Relaxed structures from a DFT study of the reaction O-H* + SiMe3(NMe2) → O-SiMe3* + HNMe2 (first ligand exchange) on hydroxylated monoclinic HfO2(001), with 7.6 bridging OH per nm²

They can include metastable forms and reference structures, such as a clean host or a free molecule. Learned potentials proposed many of the starting structures, and made any amorphous part.

A slab (H16Hf32O72), relaxed in r2SCAN+rVV10 with the first 36 atoms held:
120
Lattice="10.179 0 0 0 10.3684 0 0 0 30" pbc="T T F"
H 3.292 1.962 6
H 8.381 1.962 6.001
H 3.289 7.146 6
H 8.379 7.145 6
O 3.831 1.323 6.473
O 8.92 1.323 6.473
O 3.829 6.508 6.472
O 8.919 6.507 6.472
H 0.565 0.193 6.641
H 5.654 0.192 6.641
H 0.564 5.377 6.64
H 5.653 5.374 6.643
O 4.339 3.886 6.775
O 9.429 3.885 6.775
O 4.34 9.069 6.774
O 9.429 9.069 6.774
O 1.188 0.791 7.1
O 6.277 0.791 7.099
O 1.187 5.975 7.099
O 6.276 5.973 7.1
Hf 2.993 4.966 7.691
Hf 8.083 4.966 7.691
Hf 2.994 10.15 7.691
Hf 8.083 10.15 7.691
Hf 5.069 2.405 7.925
Hf 10.159 2.406 7.925
Hf 5.069 7.59 7.924
Hf 10.158 7.59 7.924
O 1.733 3.438 8.218
O 6.823 3.437 8.218
O 1.733 8.621 8.218
O 6.823 8.621 8.218
O 3.591 1.225 9.029
O 8.681 1.225 9.029
O 3.591 6.409 9.028
O 8.681 6.409 9.028
O 4.034 3.887 9.313
O 9.123 3.887 9.313
O 4.033 9.071 9.312
O 9.123 9.072 9.312
O 0.815 1.642 9.834
O 5.905 1.642 9.834
O 0.815 6.826 9.833
O 5.905 6.826 9.834
Hf 2.463 2.771 10.203
Hf 7.552 2.771 10.203
Hf 2.462 7.955 10.203
Hf 7.552 7.955 10.202
Hf 4.699 0.218 10.655
Hf 9.789 0.218 10.655
Hf 4.7 5.402 10.655
Hf 9.789 5.402 10.655
O 1.297 4.257 10.948
O 6.386 4.257 10.948
O 1.297 9.441 10.948
O 6.386 9.441 10.948
O 3.13 1.326 11.597
O 8.219 1.326 11.597
O 3.13 6.511 11.597
O 8.219 6.511 11.597
O 3.622 3.838 11.878
O 8.712 3.838 11.878
O 3.622 9.023 11.878
O 8.712 9.022 11.878
O 0.363 0.905 12.533
O 5.453 0.906 12.533
O 0.363 6.09 12.533
O 5.452 6.09 12.533
Hf 2.055 4.948 12.82
Hf 7.145 4.948 12.82
Hf 2.056 10.132 12.82
Hf 7.145 10.133 12.82
Hf 4.288 2.4 13.274
Hf 9.378 2.4 13.274
Hf 4.288 7.584 13.274
Hf 9.377 7.584 13.273
O 0.859 3.51 13.628
O 5.948 3.51 13.628
O 0.859 8.694 13.628
O 5.949 8.694 13.628
O 2.712 1.282 14.171
O 7.801 1.282 14.171
O 2.712 6.466 14.171
O 7.802 6.466 14.171
O 3.172 3.947 14.44
O 8.262 3.947 14.44
O 3.172 9.132 14.44
O 8.262 9.131 14.44
O 5.001 1.757 15.271
O 10.091 1.756 15.271
O 5.001 6.941 15.271
O 10.091 6.94 15.27
Hf 1.679 2.76 15.545
Hf 6.768 2.761 15.544
Hf 1.679 7.945 15.544
Hf 6.768 7.945 15.544
Hf 3.747 0.215 15.792
Hf 8.836 0.215 15.792
Hf 3.747 5.399 15.792
Hf 8.837 5.399 15.792
O 0.481 4.398 16.339
O 5.571 4.398 16.339
O 0.481 9.581 16.34
O 5.571 9.582 16.339
O 2.399 1.293 16.718
O 7.488 1.293 16.718
O 2.399 6.478 16.718
O 7.489 6.478 16.718
H 1.101 5.003 16.795
H 6.191 5.003 16.795
H 1.101 10.185 16.796
H 6.191 10.187 16.794
O 2.919 3.849 16.996
O 8.009 3.849 16.996
O 2.919 9.033 16.997
O 8.008 9.034 16.997
H 3.449 3.206 17.473
H 8.539 3.206 17.473
H 3.449 8.391 17.473
H 8.54 8.39 17.471

A slab (C5H31Hf32NO72Si), relaxed in r2SCAN+rVV10 with the first 36 atoms held:
142
Lattice="10.179 0 0 0 10.3684 0 0 0 30" pbc="T T F"
H 3.292 1.962 6
H 8.381 1.962 6.001
H 3.289 7.146 6
H 8.379 7.145 6
O 3.831 1.323 6.473
O 8.92 1.323 6.473
O 3.829 6.508 6.472
O 8.919 6.507 6.472
H 0.565 0.193 6.641
H 5.654 0.192 6.641
H 0.564 5.377 6.64
H 5.653 5.374 6.643
O 4.339 3.886 6.775
O 9.429 3.885 6.775
O 4.34 9.069 6.774
O 9.429 9.069 6.774
O 1.188 0.791 7.1
O 6.277 0.791 7.099
O 1.187 5.975 7.099
O 6.276 5.973 7.1
Hf 2.993 4.966 7.691
Hf 8.083 4.966 7.691
Hf 2.994 10.15 7.691
Hf 8.083 10.15 7.691
Hf 5.069 2.405 7.925
Hf 10.159 2.406 7.925
Hf 5.069 7.59 7.924
Hf 10.158 7.59 7.924
O 1.733 3.438 8.218
O 6.823 3.437 8.218
O 1.733 8.621 8.218
O 6.823 8.621 8.218
O 3.591 1.225 9.029
O 8.681 1.225 9.029
O 3.591 6.409 9.028
O 8.681 6.409 9.028
O 4.034 3.888 9.313
O 9.122 3.887 9.313
O 4.033 9.072 9.312
O 9.125 9.072 9.308
O 0.815 1.645 9.835
O 5.904 1.643 9.835
O 0.815 6.827 9.835
O 5.904 6.827 9.834
Hf 2.463 2.771 10.203
Hf 7.552 2.771 10.204
Hf 2.463 7.956 10.203
Hf 7.553 7.956 10.2
Hf 4.697 0.218 10.656
Hf 9.789 0.217 10.654
Hf 4.7 5.402 10.657
Hf 9.79 5.4 10.655
O 1.299 4.257 10.947
O 1.3 9.446 10.944
O 6.385 9.442 10.945
O 6.387 4.257 10.95
O 3.128 1.327 11.599
O 8.219 1.326 11.598
O 3.13 6.51 11.598
O 8.219 6.509 11.593
O 3.625 3.837 11.88
O 8.711 3.837 11.882
O 3.622 9.023 11.878
O 8.713 9.02 11.863
O 0.359 0.901 12.538
O 5.449 0.906 12.535
O 0.362 6.083 12.532
O 5.452 6.088 12.535
Hf 2.056 4.948 12.821
Hf 7.145 4.947 12.822
Hf 2.056 10.133 12.82
Hf 7.145 10.135 12.813
Hf 4.29 2.402 13.278
Hf 9.376 2.399 13.28
Hf 4.287 7.584 13.277
Hf 9.379 7.585 13.262
O 0.862 3.505 13.627
O 5.954 3.505 13.632
O 0.868 8.682 13.614
O 5.947 8.695 13.625
O 2.714 1.283 14.174
O 7.795 1.284 14.176
O 2.706 6.466 14.173
O 7.809 6.47 14.162
O 3.173 3.949 14.443
O 8.263 3.951 14.45
O 3.171 9.133 14.442
O 8.267 9.137 14.404
O 5.001 1.758 15.285
O 10.083 1.768 15.277
O 4.988 6.949 15.271
O 10.084 6.947 15.272
Hf 1.675 2.762 15.543
Hf 1.672 7.946 15.54
Hf 6.78 7.941 15.53
Hf 6.769 2.763 15.557
Hf 3.745 0.211 15.795
Hf 8.835 0.197 15.781
Hf 3.744 5.402 15.794
Hf 8.833 5.404 15.795
O 0.485 4.399 16.338
O 5.569 4.403 16.337
O 0.511 9.618 16.297
O 5.562 9.581 16.345
O 2.386 1.284 16.722
O 7.496 1.29 16.73
H 6.202 5.068 16.7
O 7.406 6.415 16.683
O 2.383 6.473 16.723
H 6.204 10.208 16.74
H 1.131 10.262 16.705
H 1.109 5.019 16.771
O 8.045 8.984 16.901
O 2.922 3.844 17.001
O 8.025 3.847 17.018
O 2.921 9.024 17.008
H 3.475 3.197 17.445
H 8.6 3.18 17.402
H 3.481 8.366 17.428
H 8.366 8.543 17.75
H 10.073 6.519 18.361
H 5.701 7.98 18.475
H 0.643 8.705 18.818
H 8.498 5.953 18.962
H 6.165 6.41 19.141
H 7.184 0.19 19.213
C 9.336 6.617 19.172
N 8.887 8.005 19.258
C 5.97 7.453 19.395
H 9.72 9.934 19.442
C 10.021 8.89 19.538
H 9.838 6.284 20.091
H 5.107 7.487 20.067
Si 7.421 8.299 20.208
C 7.135 10.141 20.224
H 0.254 8.739 20.547
H 6.139 10.352 20.621
H 7.854 0.307 20.848
H 7.752 6.552 21.949
C 7.65 7.64 21.944
H 8.54 8.059 22.421
H 6.792 7.891 22.573

A slab (C5H31Hf32NO72Si), relaxed in r2SCAN+rVV10 with the first 36 atoms held:
142
Lattice="10.179 0 0 0 10.3684 0 0 0 30" pbc="T T F"
H 3.292 1.962 6
H 8.381 1.962 6.001
H 3.289 7.146 6
H 8.379 7.145 6
O 3.831 1.323 6.473
O 8.92 1.323 6.473
O 3.829 6.508 6.472
O 8.919 6.507 6.472
H 0.565 0.193 6.641
H 5.654 0.192 6.641
H 0.564 5.377 6.64
H 5.653 5.374 6.643
O 4.339 3.886 6.775
O 9.429 3.885 6.775
O 4.34 9.069 6.774
O 9.429 9.069 6.774
O 1.188 0.791 7.1
O 6.277 0.791 7.099
O 1.187 5.975 7.099
O 6.276 5.973 7.1
Hf 2.993 4.966 7.691
Hf 8.083 4.966 7.691
Hf 2.994 10.15 7.691
Hf 8.083 10.15 7.691
Hf 5.069 2.405 7.925
Hf 10.159 2.406 7.925
Hf 5.069 7.59 7.924
Hf 10.158 7.59 7.924
O 1.733 3.438 8.218
O 6.823 3.437 8.218
O 1.733 8.621 8.218
O 6.823 8.621 8.218
O 3.591 1.225 9.029
O 8.681 1.225 9.029
O 3.591 6.409 9.028
O 8.681 6.409 9.028
O 4.032 3.886 9.314
O 9.124 3.888 9.313
O 4.035 9.072 9.308
O 9.123 9.072 9.312
O 0.815 1.643 9.835
O 5.904 1.645 9.836
O 0.816 6.825 9.834
O 5.903 6.829 9.835
Hf 2.461 2.771 10.205
Hf 7.553 2.771 10.203
Hf 2.464 7.955 10.201
Hf 7.552 7.956 10.203
Hf 4.699 0.217 10.655
Hf 9.786 0.218 10.656
Hf 4.7 5.401 10.655
Hf 9.791 5.402 10.657
O 6.389 4.258 10.944
O 1.294 9.441 10.946
O 6.389 9.446 10.944
O 1.297 4.256 10.953
O 3.129 1.327 11.598
O 8.217 1.327 11.599
O 3.129 6.509 11.596
O 8.221 6.511 11.597
O 3.621 3.839 11.884
O 8.715 3.837 11.879
O 3.622 9.02 11.863
O 8.71 9.024 11.878
O 0.361 0.906 12.533
O 5.445 0.899 12.541
O 0.363 6.088 12.537
O 5.452 6.081 12.53
Hf 2.056 4.949 12.827
Hf 7.146 4.947 12.818
Hf 2.056 10.134 12.812
Hf 7.144 10.132 12.821
Hf 4.286 2.402 13.279
Hf 9.38 2.4 13.277
Hf 4.29 7.582 13.264
Hf 9.373 7.583 13.276
O 0.866 3.504 13.636
O 5.953 3.503 13.621
O 0.854 8.701 13.628
O 5.956 8.681 13.614
O 2.705 1.285 14.175
O 7.804 1.281 14.173
O 2.717 6.472 14.168
O 7.793 6.463 14.169
O 8.263 3.945 14.438
O 3.18 9.134 14.406
O 8.258 9.13 14.444
O 3.175 3.957 14.459
O 4.993 1.774 15.274
O 10.094 1.751 15.286
O 4.993 6.944 15.267
O 10.073 6.949 15.264
Hf 6.765 2.763 15.539
Hf 1.681 7.943 15.528
Hf 6.76 7.944 15.543
Hf 1.679 2.763 15.559
Hf 3.748 0.199 15.771
Hf 8.829 0.21 15.796
Hf 3.735 5.411 15.812
Hf 8.836 5.398 15.788
O 0.478 4.398 16.339
O 5.573 4.393 16.327
O 5.601 9.619 16.293
O 0.456 9.573 16.367
O 2.41 1.286 16.733
O 7.472 1.286 16.722
H 1.111 5.07 16.696
O 2.282 6.408 16.686
O 7.492 6.478 16.72
H 1.107 10.215 16.722
H 6.22 10.264 16.702
H 6.183 5.005 16.788
O 2.954 8.98 16.876
O 2.937 3.842 17.027
O 8.008 3.845 16.999
O 8.003 9.028 17.012
H 3.523 3.169 17.383
H 8.562 3.197 17.441
H 8.577 8.366 17.407
H 4.577 7.08 17.868
H 2.963 8.867 17.877
H 4.592 5.511 18.725
C 4.723 6.592 18.838
H 4.112 0.35 18.97
H 1.352 6.529 18.971
H 5.759 6.764 19.137
H 5.197 9.334 19.17
H 1.778 0.136 19.382
N 3.159 8.935 19.54
C 4.314 9.828 19.58
C 1.835 6.346 19.932
H 1.087 8.96 19.902
H 2.023 5.27 19.991
Si 3.451 7.264 20.035
C 1.951 9.617 20
H 4.542 10.174 20.597
H 1.152 6.61 20.741
H 2.026 9.943 21.048
C 4.119 7.195 21.781
H 5.058 7.744 21.877
H 4.315 6.161 22.077
H 3.409 7.611 22.5

A slab (C5H31Hf32NO72Si), relaxed in r2SCAN+rVV10 with the first 36 atoms held:
142
Lattice="10.179 0 0 0 10.3684 0 0 0 30" pbc="T T F"
H 3.292 1.962 6
H 8.381 1.962 6.001
H 3.289 7.146 6
H 8.379 7.145 6
O 3.831 1.323 6.473
O 8.92 1.323 6.473
O 3.829 6.508 6.472
O 8.919 6.507 6.472
H 0.565 0.193 6.641
H 5.654 0.192 6.641
H 0.564 5.377 6.64
H 5.653 5.374 6.643
O 4.339 3.886 6.775
O 9.429 3.885 6.775
O 4.34 9.069 6.774
O 9.429 9.069 6.774
O 1.188 0.791 7.1
O 6.277 0.791 7.099
O 1.187 5.975 7.099
O 6.276 5.973 7.1
Hf 2.993 4.966 7.691
Hf 8.083 4.966 7.691
Hf 2.994 10.15 7.691
Hf 8.083 10.15 7.691
Hf 5.069 2.405 7.925
Hf 10.159 2.406 7.925
Hf 5.069 7.59 7.924
Hf 10.158 7.59 7.924
O 1.733 3.438 8.218
O 6.823 3.437 8.218
O 1.733 8.621 8.218
O 6.823 8.621 8.218
O 3.591 1.225 9.029
O 8.681 1.225 9.029
O 3.591 6.409 9.028
O 8.681 6.409 9.028
O 4.032 3.887 9.314
O 9.124 3.886 9.313
O 4.032 9.071 9.314
O 9.123 9.071 9.314
O 0.82 1.634 9.828
O 5.905 1.643 9.833
O 0.82 6.819 9.823
O 5.904 6.828 9.835
Hf 2.462 2.77 10.204
Hf 7.552 2.772 10.203
Hf 2.461 7.954 10.202
Hf 7.552 7.956 10.204
Hf 4.7 0.218 10.656
Hf 9.788 0.218 10.656
Hf 4.699 5.403 10.656
Hf 9.79 5.404 10.654
O 6.387 4.259 10.947
O 6.386 9.441 10.949
O 1.291 4.249 10.954
O 1.285 9.426 10.963
O 3.13 1.327 11.6
O 8.22 1.327 11.595
O 3.132 6.514 11.594
O 8.22 6.51 11.598
O 3.62 3.841 11.882
O 8.714 3.841 11.88
O 3.618 9.027 11.88
O 8.71 9.024 11.883
O 0.372 0.924 12.521
O 5.455 0.906 12.529
O 0.379 6.114 12.513
O 5.45 6.089 12.536
Hf 2.055 4.949 12.823
Hf 7.143 4.948 12.82
Hf 2.05 10.133 12.825
Hf 7.147 10.134 12.822
Hf 4.286 2.394 13.275
Hf 9.385 2.404 13.274
Hf 4.284 7.588 13.273
Hf 9.375 7.577 13.279
O 0.848 3.536 13.648
O 5.95 3.504 13.62
O 5.947 8.697 13.628
O 0.821 8.743 13.675
O 2.701 1.279 14.177
O 7.818 1.281 14.167
O 2.714 6.461 14.165
O 7.795 6.467 14.17
O 8.26 3.945 14.443
O 3.16 9.123 14.44
O 3.175 3.938 14.451
O 8.259 9.129 14.453
O 5.014 1.741 15.248
O 10.108 6.889 15.236
O 10.112 1.74 15.27
O 4.997 6.953 15.276
Hf 6.767 2.751 15.532
Hf 6.757 7.956 15.544
Hf 1.683 2.775 15.562
Hf 1.666 7.963 15.552
Hf 3.73 0.225 15.795
Hf 8.855 0.207 15.797
Hf 3.742 5.411 15.788
Hf 8.832 5.393 15.795
O 5.568 4.393 16.321
O 5.553 9.588 16.34
O 0.459 4.372 16.385
O 0.42 9.473 16.412
O 7.475 1.269 16.702
O 2.492 1.384 16.745
O 2.408 6.503 16.716
O 7.492 6.486 16.716
H 6.183 4.99 16.791
H 6.182 10.22 16.75
H 1.073 4.969 16.857
O 7.994 3.836 17.004
O 2.912 3.908 17.03
O 2.916 9.045 17.01
O 7.975 9.043 17.019
H 3.455 3.226 17.433
H 8.555 3.197 17.449
H 3.512 8.39 17.383
H 8.56 8.364 17.367
H 0.637 9.615 17.376
H 0.258 1.511 18.349
H 9.495 6.938 18.361
H 8.903 0.702 18.777
H 1.038 7.012 18.775
H 2.349 0.533 18.9
C 9.932 0.881 19.096
C 0.026 7.067 19.186
N 0.485 9.992 19.232
H 7.57 9.152 19.361
C 1.871 10.257 19.639
H 2.435 9.324 19.683
H 10.066 6.207 19.847
H 9.898 1.463 20.03
Si 9.9 8.663 20.12
C 8.075 8.989 20.314
H 1.919 0.372 20.625
H 7.61 8.123 20.794
H 7.893 9.856 20.953
H 1.527 8.207 21.798
C 0.478 8.507 21.826
H 10.113 7.75 22.397
H 0.413 9.445 22.382

A slab (C5H31Hf32NO72Si), relaxed in r2SCAN+rVV10 with the first 36 atoms held:
142
Lattice="10.179 0 0 0 10.3684 0 0 0 30" pbc="T T F"
H 3.292 1.962 6
H 8.381 1.962 6.001
H 3.289 7.146 6
H 8.379 7.145 6
O 3.831 1.323 6.473
O 8.92 1.324 6.473
O 3.829 6.508 6.472
O 8.919 6.507 6.472
H 0.565 0.193 6.641
H 5.654 0.192 6.641
H 0.564 5.377 6.64
H 5.653 5.374 6.643
O 4.339 3.886 6.775
O 9.429 3.885 6.775
O 4.34 9.07 6.774
O 9.429 9.07 6.774
O 1.188 0.791 7.1
O 6.277 0.791 7.099
O 1.187 5.975 7.099
O 6.276 5.973 7.1
Hf 2.993 4.966 7.691
Hf 8.083 4.966 7.691
Hf 2.994 10.15 7.691
Hf 8.083 10.15 7.691
Hf 5.069 2.406 7.925
Hf 10.158 2.406 7.924
Hf 5.069 7.59 7.924
Hf 10.158 7.59 7.924
O 1.733 3.438 8.218
O 6.823 3.437 8.218
O 1.733 8.621 8.218
O 6.823 8.621 8.218
O 3.591 1.225 9.029
O 8.681 1.225 9.029
O 3.592 6.409 9.028
O 8.681 6.409 9.028
O 4.035 3.888 9.313
O 9.122 3.887 9.314
O 4.034 9.071 9.312
O 9.124 9.072 9.309
O 0.815 1.645 9.835
O 5.904 1.643 9.835
O 0.814 6.828 9.835
O 5.905 6.826 9.835
Hf 2.463 2.771 10.202
Hf 7.551 2.771 10.204
Hf 2.463 7.955 10.202
Hf 7.554 7.955 10.201
Hf 4.697 0.218 10.655
Hf 9.789 0.217 10.654
Hf 4.702 5.402 10.656
Hf 9.789 5.401 10.655
O 1.3 4.26 10.943
O 1.299 9.445 10.944
O 6.385 9.441 10.945
O 6.388 4.257 10.953
O 3.128 1.327 11.597
O 8.218 1.327 11.598
O 3.132 6.51 11.597
O 8.219 6.509 11.597
O 3.626 3.837 11.878
O 8.711 3.839 11.885
O 3.621 9.024 11.877
O 8.712 9.02 11.865
O 0.357 0.9 12.538
O 5.451 0.905 12.533
O 0.363 6.083 12.532
O 5.453 6.088 12.538
Hf 2.056 4.946 12.817
Hf 7.148 4.949 12.828
Hf 2.055 10.133 12.818
Hf 7.146 10.134 12.813
Hf 4.292 2.401 13.274
Hf 9.375 2.4 13.277
Hf 4.284 7.582 13.275
Hf 9.379 7.583 13.266
O 0.866 3.498 13.616
O 5.959 3.502 13.632
O 0.865 8.685 13.618
O 5.943 8.699 13.628
O 2.717 1.28 14.17
O 7.795 1.285 14.174
O 2.701 6.463 14.17
O 7.808 6.473 14.173
O 3.174 3.945 14.437
O 3.169 9.13 14.441
O 8.267 9.135 14.408
O 8.268 3.959 14.461
O 5.005 1.753 15.284
O 10.085 1.766 15.27
O 10.082 6.945 15.272
O 4.98 6.951 15.265
Hf 1.676 2.758 15.532
Hf 1.673 7.947 15.543
Hf 6.77 7.94 15.53
Hf 6.77 2.762 15.556
Hf 3.746 0.209 15.792
Hf 8.839 0.195 15.773
Hf 3.743 5.399 15.787
Hf 8.823 5.413 15.82
O 0.482 4.383 16.313
O 5.563 4.398 16.331
O 0.515 9.623 16.307
O 5.556 9.58 16.364
O 2.384 1.281 16.717
O 7.497 1.281 16.727
H 6.195 5.076 16.682
O 7.356 6.401 16.687
O 2.402 6.482 16.723
H 6.208 10.227 16.711
H 1.143 10.282 16.683
H 1.086 4.985 16.789
O 8.058 8.969 16.88
O 2.912 3.844 17
O 8.018 3.838 17.027
O 2.925 9.028 17.006
H 3.47 3.193 17.432
H 8.606 3.17 17.39
H 3.491 8.36 17.403
H 9.906 6.864 17.81
H 8.102 8.773 17.864
H 8.983 5.651 18.748
C 9.8 6.374 18.785
H 0.554 5.847 18.996
H 6.011 8.274 19.012
H 0.811 9.43 19.004
H 6.932 6.79 19.247
H 7.052 0.053 19.354
N 8.023 8.568 19.539
C 6.782 7.799 19.631
H 8.735 0.154 19.866
Si 9.497 7.732 20.03
C 0.731 8.942 19.978
C 7.816 9.946 19.978
H 1.668 8.4 20.134
H 6.403 7.746 20.661
H 0.664 9.711 20.75
H 7.49 10.008 21.026
C 9.304 7.006 21.742
H 8.503 6.263 21.774
H 0.045 6.509 22.06
H 9.074 7.777 22.481

A slab (C3H24Hf32O72Si), relaxed in r2SCAN+rVV10 with the first 36 atoms held:
132
Lattice="10.179 0 0 0 10.3684 0 0 0 30" pbc="T T F"
H 3.292 1.962 6
H 8.381 1.962 6.001
H 3.289 7.146 6
H 8.379 7.145 6
O 3.831 1.323 6.473
O 8.92 1.323 6.473
O 3.829 6.508 6.472
O 8.919 6.507 6.472
H 0.565 0.193 6.641
H 5.654 0.192 6.641
H 0.564 5.377 6.64
H 5.653 5.374 6.643
O 4.339 3.886 6.775
O 9.429 3.885 6.775
O 4.34 9.069 6.774
O 9.429 9.069 6.774
O 1.188 0.791 7.1
O 6.277 0.791 7.099
O 1.187 5.975 7.099
O 6.276 5.973 7.1
Hf 2.993 4.966 7.691
Hf 8.083 4.966 7.691
Hf 2.994 10.15 7.691
Hf 8.083 10.15 7.691
Hf 5.069 2.405 7.925
Hf 10.159 2.406 7.925
Hf 5.069 7.59 7.924
Hf 10.158 7.59 7.924
O 1.733 3.438 8.218
O 6.823 3.437 8.218
O 1.733 8.621 8.218
O 6.823 8.621 8.218
O 3.591 1.225 9.029
O 8.681 1.225 9.029
O 3.591 6.409 9.028
O 8.681 6.409 9.028
O 4.034 3.887 9.313
O 9.122 3.887 9.313
O 4.034 9.072 9.312
O 9.123 9.072 9.312
O 0.814 1.644 9.836
O 5.904 1.643 9.835
O 0.815 6.828 9.835
O 5.904 6.827 9.835
Hf 2.463 2.771 10.203
Hf 7.551 2.771 10.204
Hf 2.462 7.956 10.202
Hf 7.552 7.956 10.202
Hf 4.699 0.217 10.656
Hf 9.789 0.218 10.656
Hf 4.7 5.402 10.656
Hf 9.79 5.401 10.655
O 1.298 4.257 10.947
O 1.299 9.447 10.944
O 6.387 9.443 10.946
O 6.387 4.258 10.95
O 3.129 1.327 11.599
O 8.219 1.328 11.597
O 3.13 6.511 11.596
O 8.219 6.51 11.595
O 3.624 3.838 11.879
O 8.711 3.839 11.881
O 3.623 9.024 11.876
O 8.712 9.023 11.875
O 0.359 0.903 12.539
O 5.451 0.904 12.535
O 0.362 6.083 12.531
O 5.451 6.087 12.535
Hf 2.056 4.947 12.819
Hf 7.145 4.95 12.823
Hf 2.055 10.133 12.82
Hf 7.146 10.134 12.818
Hf 4.288 2.4 13.276
Hf 9.376 2.402 13.276
Hf 4.287 7.585 13.272
Hf 9.38 7.581 13.268
O 0.861 3.507 13.628
O 5.955 3.503 13.63
O 0.868 8.679 13.611
O 5.953 8.691 13.624
O 2.711 1.281 14.173
O 7.801 1.282 14.172
O 2.71 6.464 14.168
O 7.804 6.472 14.168
O 3.172 3.946 14.439
O 8.263 3.957 14.45
O 3.173 9.132 14.438
O 8.267 9.133 14.435
O 4.999 1.755 15.278
O 10.077 1.772 15.279
O 10.085 6.94 15.267
O 4.992 6.952 15.264
Hf 1.674 2.764 15.545
Hf 1.676 7.942 15.538
Hf 6.769 7.943 15.537
Hf 6.765 2.763 15.551
Hf 3.743 0.211 15.793
Hf 8.839 0.207 15.782
Hf 3.747 5.399 15.789
Hf 8.827 5.406 15.804
O 0.477 4.397 16.342
O 5.568 4.399 16.332
O 0.515 9.616 16.28
O 5.573 9.588 16.341
O 2.385 1.287 16.718
O 7.469 1.271 16.716
H 6.198 5.056 16.714
O 7.387 6.417 16.685
O 2.4 6.478 16.716
H 1.133 10.25 16.706
H 6.209 10.247 16.7
H 1.092 5.001 16.806
O 2.918 3.846 16.994
O 8.02 3.836 17.008
O 2.924 9.027 16.997
O 8.071 8.973 16.964
H 8.589 3.192 17.435
H 3.453 3.206 17.468
H 3.463 8.379 17.457
H 0.265 7.333 18.212
Si 8.355 8.667 18.574
H 9.068 6.286 18.655
H 10.062 0.108 18.847
C 9.548 7.251 18.834
H 6.282 7.391 19.001
H 8.423 0.706 19.179
H 6.022 9.122 19.281
C 9.098 10.224 19.3
C 6.729 8.299 19.411
H 9.894 7.247 19.872
H 9.282 10.093 20.37
H 6.868 8.146 20.484

A slab (C3H24Hf32O72Si), relaxed in r2SCAN+rVV10 with the first 36 atoms held:
132
Lattice="10.179 0 0 0 10.3684 0 0 0 30" pbc="T T F"
H 3.292 1.962 6
H 8.381 1.962 6.001
H 3.289 7.146 6
H 8.379 7.145 6
O 3.831 1.323 6.473
O 8.92 1.324 6.473
O 3.829 6.508 6.472
O 8.919 6.507 6.472
H 0.565 0.193 6.641
H 5.654 0.192 6.641
H 0.564 5.377 6.64
H 5.653 5.374 6.643
O 4.339 3.886 6.775
O 9.429 3.885 6.775
O 4.34 9.07 6.774
O 9.429 9.07 6.774
O 1.188 0.791 7.1
O 6.277 0.791 7.099
O 1.187 5.975 7.099
O 6.276 5.973 7.1
Hf 2.993 4.966 7.691
Hf 8.083 4.966 7.691
Hf 2.994 10.15 7.691
Hf 8.083 10.15 7.691
Hf 5.069 2.406 7.925
Hf 10.158 2.406 7.924
Hf 5.069 7.59 7.924
Hf 10.158 7.59 7.924
O 1.733 3.438 8.218
O 6.823 3.437 8.218
O 1.733 8.621 8.218
O 6.823 8.621 8.218
O 3.591 1.225 9.029
O 8.681 1.225 9.029
O 3.592 6.409 9.028
O 8.681 6.409 9.028
O 4.034 3.887 9.313
O 9.123 3.887 9.313
O 4.034 9.071 9.311
O 9.124 9.072 9.312
O 0.814 1.644 9.836
O 5.904 1.644 9.835
O 0.815 6.827 9.835
O 5.905 6.827 9.835
Hf 2.463 2.771 10.202
Hf 7.552 2.771 10.204
Hf 2.463 7.956 10.202
Hf 7.553 7.955 10.202
Hf 4.699 0.217 10.656
Hf 9.789 0.218 10.655
Hf 4.7 5.402 10.655
Hf 9.79 5.401 10.654
O 1.298 4.257 10.947
O 1.299 9.446 10.944
O 6.387 9.443 10.946
O 6.388 4.258 10.95
O 3.13 1.327 11.598
O 8.219 1.327 11.597
O 3.131 6.511 11.596
O 8.22 6.51 11.595
O 3.625 3.837 11.878
O 8.711 3.839 11.881
O 3.623 9.024 11.876
O 8.712 9.022 11.875
O 0.359 0.902 12.539
O 5.451 0.903 12.535
O 0.362 6.083 12.531
O 5.452 6.087 12.535
Hf 2.056 4.947 12.819
Hf 7.145 4.95 12.823
Hf 2.056 10.133 12.82
Hf 7.146 10.134 12.818
Hf 4.288 2.399 13.275
Hf 9.377 2.402 13.276
Hf 4.287 7.584 13.272
Hf 9.38 7.581 13.268
O 0.861 3.508 13.628
O 5.955 3.503 13.63
O 0.868 8.68 13.612
O 5.953 8.692 13.624
O 2.712 1.281 14.173
O 7.802 1.282 14.172
O 2.71 6.464 14.168
O 7.805 6.472 14.167
O 3.172 3.946 14.439
O 8.264 3.957 14.45
O 3.174 9.132 14.437
O 8.267 9.133 14.436
O 5 1.755 15.278
O 10.078 1.771 15.279
O 10.085 6.94 15.268
O 4.992 6.952 15.264
Hf 1.674 2.764 15.545
Hf 1.677 7.942 15.538
Hf 6.769 7.943 15.537
Hf 6.766 2.763 15.551
Hf 3.745 0.211 15.793
Hf 8.84 0.207 15.782
Hf 3.748 5.399 15.789
Hf 8.828 5.406 15.804
O 0.477 4.396 16.343
O 5.569 4.399 16.332
O 0.515 9.616 16.282
O 5.574 9.588 16.341
O 2.387 1.287 16.718
O 7.47 1.27 16.716
H 6.199 5.057 16.713
O 7.387 6.417 16.685
O 2.401 6.479 16.717
H 1.133 10.25 16.706
H 6.211 10.247 16.7
H 1.092 5 16.807
O 2.918 3.847 16.994
O 8.02 3.837 17.008
O 2.925 9.027 16.997
O 8.073 8.972 16.964
H 8.592 3.192 17.433
H 3.455 3.205 17.466
H 3.463 8.379 17.458
H 0.247 7.303 18.2
Si 8.356 8.663 18.574
H 9.046 6.274 18.669
C 9.538 7.236 18.834
H 10.089 0.077 18.859
H 6.268 7.41 18.995
H 8.456 0.705 19.164
H 6.031 9.143 19.288
C 9.115 10.212 19.3
C 6.728 8.31 19.411
H 9.897 7.238 19.867
H 9.281 10.086 20.373
H 6.866 8.146 20.483
